Relaxed structures from a DFT study of a recoiling N atom in Si3N4; β-Si3N4 structure, on a threefold axis, bonded to 3 Si, 182-atom cell at 0 K, 70° from pointing at a bonded neighbour, on a line that passes 1.2 Å from the N atom 3.8 Å ahead

They can include metastable forms, forms that only their symmetry keeps from distorting, and reference structures, such as a clean host or a free molecule. Many lattices were held, and may come from another functional. Learned potentials proposed many of the starting structures, and made any amorphous part.

A supercell after a recoil (104 N and 78 Si atoms), relaxed in r2SCAN:
182
Lattice="11.4032 6.5836 0 11.4032 -6.5836 2.9051 7.6021 0 -11.6204" pbc="T T T"
Si 18.758 3.892 -10.951
Si 10 1.147 -10.942
Si 12.981 1.49 -10.94
N 11.394 2.169 -10.943
N 16.2 2.165 -10.947
N 20.333 4.605 -10.949
N 19.076 -2.239 -9.565
Si 17.519 -1.524 -9.562
N 14.003 -2.318 -9.544
N 11.316 -2.227 -9.488
Si 9.745 -1.527 -9.491
Si 12.696 -1.193 -9.505
Si 20.42 -1.185 -9.502
N 9.956 0.195 -9.492
N 17.612 0.197 -9.513
N 13.817 1.93 -9.483
N 21.397 1.906 -9.477
Si 22.972 2.642 -9.487
Si 15.394 2.658 -9.491
N 15.188 4.379 -9.491
N 17.942 4.379 -9.503
Si 16.564 5.433 -9.502
N 16.991 -2.13 -8.071
Si 17.608 1.146 -8.059
Si 16.788 -4.991 -8.026
N 20.02 -4.386 -8.044
N 15.174 -4.343 -8.015
Si 14.706 -2.665 -7.993
Si 22.606 -2.699 -8.034
N 24.184 -1.996 -8.037
N 12.759 -0.267 -8.024
N 20.34 -0.293 -8.021
N 28.001 -0.165 -8.031
Si 9.992 1.149 -8.044
Si 25.211 1.15 -8.033
Si 20.561 1.444 -8.027
Si 12.979 1.462 -8.034
N 11.393 2.16 -8.033
N 16.208 2.162 -8.041
N 18.987 2.166 -8.04
N 23.787 2.15 -8.035
Si 18.744 3.879 -8.048
N 20.299 4.621 -8.048
N 16.614 6.374 -8.047
N 15.629 -1.221 -7.839
N 17.655 -4.532 -6.57
Si 19.26 -3.754 -6.59
N 11.272 -2.23 -6.584
N 21.811 -2.196 -6.586
Si 9.713 -1.524 -6.593
Si 25.001 -1.536 -6.583
Si 20.297 -1.327 -6.594
Si 16.793 -1.229 -6.617
N 9.938 0.196 -6.593
N 17.61 0.237 -6.56
N 25.179 0.188 -6.588
N 13.815 1.922 -6.58
N 21.402 1.9 -6.589
Si 22.973 2.646 -6.579
Si 15.392 2.653 -6.587
N 15.178 4.369 -6.589
N 17.94 4.367 -6.589
Si 13.588 5.039 -6.581
Si 16.559 5.414 -6.596
N 13.878 -2.395 -6.473
Si 12.642 -1.199 -6.55
N 20.329 -0.288 -5.168
Si 20.561 1.444 -5.151
Si 16.794 -5.061 -5.144
N 15.177 -4.434 -5.114
N 20.018 -4.38 -5.136
Si 14.848 -2.752 -5.096
Si 22.587 -2.705 -5.129
N 8.905 -1.964 -5.131
N 24.166 -1.993 -5.13
N 16.414 -1.929 -5.122
N 5.188 -0.23 -5.136
N 12.745 -0.233 -5.115
Si 9.985 1.14 -5.138
Si 25.189 1.117 -5.128
Si 17.609 1.171 -5.104
Si 12.959 1.49 -5.13
N 23.769 2.114 -5.125
N 8.59 2.171 -5.139
N 11.371 2.173 -5.138
N 16.192 2.16 -5.125
N 18.991 2.176 -5.127
Si 11.159 3.889 -5.135
Si 18.75 3.886 -5.132
N 12.745 4.587 -5.134
N 18.937 -2.219 -3.76
N 17.601 -4.628 -3.676
Si 11.563 -3.956 -3.684
Si 19.182 -3.931 -3.69
N 11.342 -2.234 -3.686
N 21.754 -2.2 -3.685
Si 9.76 -1.537 -3.688
Si 17.35 -1.525 -3.698
Si 5.146 -1.18 -3.682
Si 12.717 -1.187 -3.661
Si 20.34 -1.193 -3.697
N 9.953 0.188 -3.687
N 17.556 0.192 -3.677
N 25.171 0.176 -3.675
N 6.202 1.944 -3.681
N 13.798 1.937 -3.679
N 21.39 1.903 -3.695
Si 7.78 2.655 -3.684
Si 15.377 2.653 -3.675
N 10.354 4.389 -3.684
N 15.167 4.366 -3.679
N 17.938 4.369 -3.679
Si 13.578 5.042 -3.681
N 14.101 -2.228 -3.635
Si 13.791 -5.455 -2.228
Si 16.765 -5.09 -2.227
N 12.383 -4.442 -2.234
N 15.174 -4.414 -2.221
Si 7.351 -2.702 -2.227
Si 14.953 -2.702 -2.209
N 8.931 -1.99 -2.235
N 16.537 -1.985 -2.235
N 5.186 -0.232 -2.228
N 12.767 -0.23 -2.218
N 20.365 -0.244 -2.242
Si 9.988 1.138 -2.236
Si 17.584 1.134 -2.219
Si 5.374 1.491 -2.224
Si 12.957 1.495 -2.225
Si 20.554 1.481 -2.237
N 8.593 2.168 -2.233
N 11.368 2.178 -2.233
N 16.185 2.154 -2.223
N 18.968 2.167 -2.228
Si 11.158 3.895 -2.228
N 12.743 4.597 -2.228
N 13.775 -6.406 -0.78
N 9.995 -4.642 -0.791
Si 11.58 -3.939 -0.786
N 6.556 -2.202 -0.773
N 11.363 -2.22 -0.785
N 14.156 -2.202 -0.757
N 18.973 -2.214 -0.797
Si 9.768 -1.539 -0.787
Si 17.385 -1.537 -0.784
Si 5.155 -1.183 -0.775
Si 12.751 -1.183 -0.768
Si 20.355 -1.178 -0.78
N 2.359 0.192 -0.773
N 9.959 0.187 -0.785
N 17.562 0.185 -0.772
N 6.214 1.946 -0.774
N 13.792 1.953 -0.776
Si 7.792 2.669 -0.777
Si 15.377 2.651 -0.771
N 10.351 4.401 -0.778
N 15.17 4.368 -0.772
Si 13.579 5.05 -0.774
Si 13.806 -5.457 0.67
N 12.401 -4.452 0.653
N 15.188 -4.416 0.677
Si 7.352 -2.704 0.692
Si 14.989 -2.7 0.681
N 8.948 -1.981 0.685
N 16.569 -1.991 0.675
N 5.171 -0.231 0.676
N 12.802 -0.227 0.675
N 20.39 -0.223 0.668
Si 9.996 1.145 0.662
Si 17.59 1.139 0.68
Si 12.964 1.495 0.678
Si 20.572 1.5 0.671
N 16.171 2.133 0.677
N 11.377 2.18 0.662
N 18.981 2.168 0.677
N 10.021 -4.632 2.112
Si 11.613 -3.95 2.107
N 14.217 -2.184 2.135
N 18.993 -2.196 2.132
Si 17.401 -1.528 2.13
Si 20.367 -1.14 2.138
N 17.578 0.197 2.137

A supercell after a recoil (104 N and 78 Si atoms), relaxed in r2SCAN:
182
Lattice="11.4032 6.5836 0 11.4032 -6.5836 2.9051 7.6021 0 -11.6204" pbc="T T T"
Si 10.002 1.145 -10.937
Si 12.983 1.488 -10.937
N 11.396 2.168 -10.941
N 16.205 2.159 -10.944
Si 18.77 3.888 -10.946
N 20.349 4.595 -10.944
Si 17.456 -1.527 -9.552
N 14.073 -2.285 -9.535
N 11.346 -2.23 -9.49
N 19.014 -2.236 -9.476
Si 9.77 -1.533 -9.49
Si 12.732 -1.197 -9.498
Si 20.388 -1.189 -9.484
N 9.963 0.191 -9.49
N 17.614 0.188 -9.503
N 13.821 1.931 -9.481
N 21.405 1.901 -9.476
Si 22.982 2.637 -9.482
Si 15.398 2.658 -9.489
N 15.192 4.378 -9.492
N 17.958 4.379 -9.498
Si 16.573 5.424 -9.497
N 16.668 -2.055 -8.088
Si 17.614 1.156 -8.057
Si 16.772 -5.015 -8.021
N 15.176 -4.351 -8.022
N 20.02 -4.391 -8.037
Si 22.601 -2.699 -8.033
Si 14.869 -2.594 -8.015
N 24.179 -1.994 -8.039
N 12.757 -0.265 -8.022
N 20.337 -0.291 -8.011
N 28.016 -0.18 -8.027
Si 9.998 1.146 -8.043
Si 25.22 1.162 -8.032
Si 20.571 1.444 -8.023
Si 12.985 1.461 -8.032
N 23.785 2.135 -8.035
N 11.399 2.16 -8.031
N 16.224 2.183 -8.039
N 18.999 2.168 -8.04
Si 18.765 3.882 -8.045
N 20.329 4.609 -8.045
N 16.632 6.375 -8.049
N 15.475 -0.871 -7.829
N 17.645 -4.503 -6.58
Si 19.263 -3.745 -6.587
N 11.311 -2.235 -6.576
N 21.811 -2.196 -6.582
Si 9.748 -1.53 -6.591
Si 25.003 -1.534 -6.584
Si 20.294 -1.327 -6.586
Si 12.694 -1.216 -6.561
Si 16.63 -1.089 -6.601
N 9.947 0.193 -6.591
N 17.646 0.242 -6.557
N 25.187 0.188 -6.586
N 13.826 1.922 -6.58
N 21.412 1.901 -6.585
Si 22.988 2.638 -6.579
Si 15.402 2.659 -6.587
N 15.189 4.374 -6.588
N 17.957 4.375 -6.589
Si 13.595 5.039 -6.579
Si 16.572 5.417 -6.595
N 13.955 -2.403 -6.503
N 20.337 -0.286 -5.161
Si 16.804 -5.059 -5.146
N 12.38 -4.467 -5.12
N 15.19 -4.442 -5.101
N 20.019 -4.385 -5.135
Si 14.853 -2.766 -5.094
Si 22.592 -2.705 -5.127
N 8.927 -1.966 -5.134
N 24.171 -1.993 -5.128
N 16.39 -1.888 -5.127
N 5.196 -0.228 -5.136
N 12.774 -0.244 -5.12
Si 9.993 1.138 -5.138
Si 25.199 1.113 -5.125
Si 17.633 1.181 -5.1
Si 20.575 1.445 -5.147
Si 12.971 1.482 -5.13
N 8.597 2.171 -5.137
N 11.382 2.168 -5.136
N 16.203 2.157 -5.126
N 19.009 2.185 -5.124
Si 11.167 3.884 -5.133
Si 18.768 3.895 -5.133
N 12.753 4.585 -5.131
N 18.939 -2.218 -3.763
N 17.606 -4.624 -3.675
Si 11.575 -3.956 -3.679
Si 19.189 -3.93 -3.688
N 11.351 -2.234 -3.678
N 21.758 -2.204 -3.681
Si 9.772 -1.537 -3.688
Si 17.353 -1.516 -3.707
Si 5.154 -1.178 -3.682
Si 12.728 -1.191 -3.662
Si 20.346 -1.193 -3.693
N 9.962 0.188 -3.685
N 17.571 0.199 -3.677
N 25.177 0.175 -3.669
N 6.205 1.946 -3.679
N 13.807 1.933 -3.677
N 21.403 1.9 -3.69
Si 7.786 2.655 -3.682
Si 15.385 2.651 -3.674
N 10.359 4.384 -3.681
N 15.175 4.366 -3.68
N 17.95 4.375 -3.683
Si 13.585 5.041 -3.677
N 14.099 -2.245 -3.634
Si 13.796 -5.455 -2.222
Si 16.771 -5.088 -2.226
N 12.389 -4.442 -2.225
N 15.179 -4.416 -2.213
Si 7.359 -2.702 -2.231
Si 14.958 -2.704 -2.209
N 8.94 -1.991 -2.237
N 16.54 -1.982 -2.242
N 5.188 -0.231 -2.228
N 12.774 -0.234 -2.217
N 20.372 -0.246 -2.237
Si 9.994 1.138 -2.234
Si 17.592 1.135 -2.216
Si 5.374 1.493 -2.223
Si 12.966 1.491 -2.223
Si 20.562 1.479 -2.233
N 8.598 2.165 -2.231
N 11.377 2.174 -2.23
N 16.192 2.155 -2.222
N 18.976 2.167 -2.229
Si 11.166 3.89 -2.226
N 12.751 4.593 -2.225
N 13.773 -6.404 -0.771
N 9.999 -4.645 -0.784
Si 11.582 -3.94 -0.778
N 6.557 -2.204 -0.78
N 11.369 -2.222 -0.769
N 14.161 -2.201 -0.757
N 18.976 -2.215 -0.794
Si 9.776 -1.539 -0.791
Si 17.385 -1.538 -0.784
Si 5.158 -1.182 -0.775
Si 12.755 -1.185 -0.765
Si 20.361 -1.18 -0.776
N 2.358 0.19 -0.768
N 9.964 0.185 -0.784
N 17.565 0.183 -0.772
N 6.215 1.945 -0.772
N 13.801 1.94 -0.77
Si 15.383 2.649 -0.768
Si 7.795 2.665 -0.774
N 10.36 4.394 -0.774
N 15.175 4.367 -0.774
Si 13.585 5.047 -0.772
Si 13.804 -5.453 0.679
N 12.398 -4.44 0.671
N 15.186 -4.413 0.683
Si 7.355 -2.71 0.679
Si 14.984 -2.697 0.686
N 8.947 -1.985 0.668
N 16.566 -1.989 0.677
N 5.179 -0.233 0.678
N 12.787 -0.239 0.685
N 20.401 -0.225 0.675
Si 10.001 1.139 0.666
Si 17.595 1.134 0.683
Si 12.968 1.485 0.684
Si 20.572 1.499 0.676
N 16.183 2.138 0.679
N 11.382 2.173 0.669
N 18.983 2.164 0.667
N 10.004 -4.615 2.125
Si 11.601 -3.951 2.127
N 14.19 -2.193 2.138
N 18.996 -2.2 2.133
Si 17.403 -1.527 2.131
Si 20.374 -1.15 2.141
N 17.585 0.196 2.139
